Relaxed crystal structures

Ag2GeTe2Se (Cc), relaxed in r2SCAN:
{"group": "Cc", "cell": {"a": 7.122, "b": 13.626, "c": 6.946, "beta": 91.65}, "sites": [["Ge", "4a", 0, 0.0699, 0], ["Ag", "4a", -0.114, 0.3653, -0.122], ["Ag", "4a", 0.0183, 0.7655, 0.0683], ["Te", "4a", 0.3611, 0.0682, 0.0064], ["Te", "4a", 0.3927, 0.7307, 0.1634], ["Se", "4a", 0.3561, 0.434, 0.1775]]}

SiTeS (P21/c), relaxed in r2SCANh:
{"group": "P2_1/c", "cell": {"a": 7.734, "b": 7.843, "c": 6.748, "beta": 113.53}, "sites": [["Si", "4e", 0.1233, 0.1254, 0.1263], ["Te", "4e", 0.2726, 0.1219, 0.5331], ["S", "4e", 0.1783, 0.6185, 0.5206]]}

SiTeS (C2/m), relaxed in r2SCANh:
{"group": "I2/m", "cell": {"a": 11.192, "b": 6.007, "c": 5.918, "beta": 86.4}, "sites": [["Si", "4g", 0, 0.2332, 0], ["S", "4i", 0.0918, 0, 0.2004], ["Te", "4i", 0.3674, 0, 0.7247]]}
